Relaxed structures from a DFT study of one Au atom on free-standing monolayer h-BN with a divacancy

They can include metastable forms and reference structures, such as a clean host or a free molecule. Learned potentials proposed many of the starting structures, and made any amorphous part.

A slab (AuB35N35, net moment 1 μB), relaxed in r2SCAN+rVV10:
71
Lattice="14.9964 0 0 -7.4982 12.9873 0 0 0 14" pbc="T T F"
B 4.388 4.697 6.516
N 4.373 6.132 6.464
N 1.869 6.151 6.504
B 5.623 6.836 6.516
B 3.12 6.856 6.477
N 3.105 8.292 6.507
B 5.641 2.529 6.638
N 3.139 3.995 6.576
N 5.635 3.967 6.551
N 8.136 3.96 6.642
B 1.886 4.718 6.592
B 6.887 4.68 6.57
N 6.879 6.121 6.55
N -0.635 6.152 6.637
B 8.127 6.835 6.637
B 0.614 6.867 6.562
N 0.606 8.308 6.569
N 5.608 8.269 6.576
B -0.643 9.029 6.649
B 1.858 9.021 6.565
B 4.355 8.992 6.595
N 1.854 10.46 6.642
B 6.874 0.363 6.717
N 4.389 1.817 6.718
N 6.885 1.804 6.675
B 8.141 2.519 6.692
B 3.159 2.569 6.723
N 0.641 4.022 6.733
B -0.627 4.713 6.739
B 9.386 4.676 6.69
N -3.128 6.137 6.713
N 9.378 6.121 6.673
B -1.886 6.867 6.678
B 10.619 6.851 6.712
N -1.894 8.312 6.688
N 8.118 8.275 6.718
B 6.853 8.964 6.723
N 4.336 10.419 6.736
N -0.647 10.47 6.69
B 0.608 11.186 6.683
B 3.103 11.172 6.744
N 0.619 12.626 6.72
B 4.379 0.379 6.825
B 9.373 0.355 6.78
N 9.387 1.797 6.776
B 10.647 2.51 6.837
N -1.869 3.985 6.841
N 10.634 3.958 6.773
B 11.877 4.692 6.774
N -4.385 8.297 6.763
B -3.143 9.03 6.767
B 9.359 9.003 6.825
N -3.154 10.478 6.834
B -1.894 11.193 6.769
N -1.881 12.635 6.767
N 3.114 12.612 6.847
N 1.923 1.879 6.924
N 6.833 10.379 6.927
B 11.875 0.338 7.021
N 11.895 1.791 6.975
B 13.144 2.536 7.023
B 0.652 2.608 6.961
N -5.65 10.449 7
B 5.568 11.113 6.96
B -4.401 11.196 6.964
N -4.378 12.653 6.996
B 1.949 0.468 7.141
N -0.576 1.961 7.244
B 8.066 11.065 7.15
N 5.513 12.502 7.238
Au -7.492 12.984 7.536
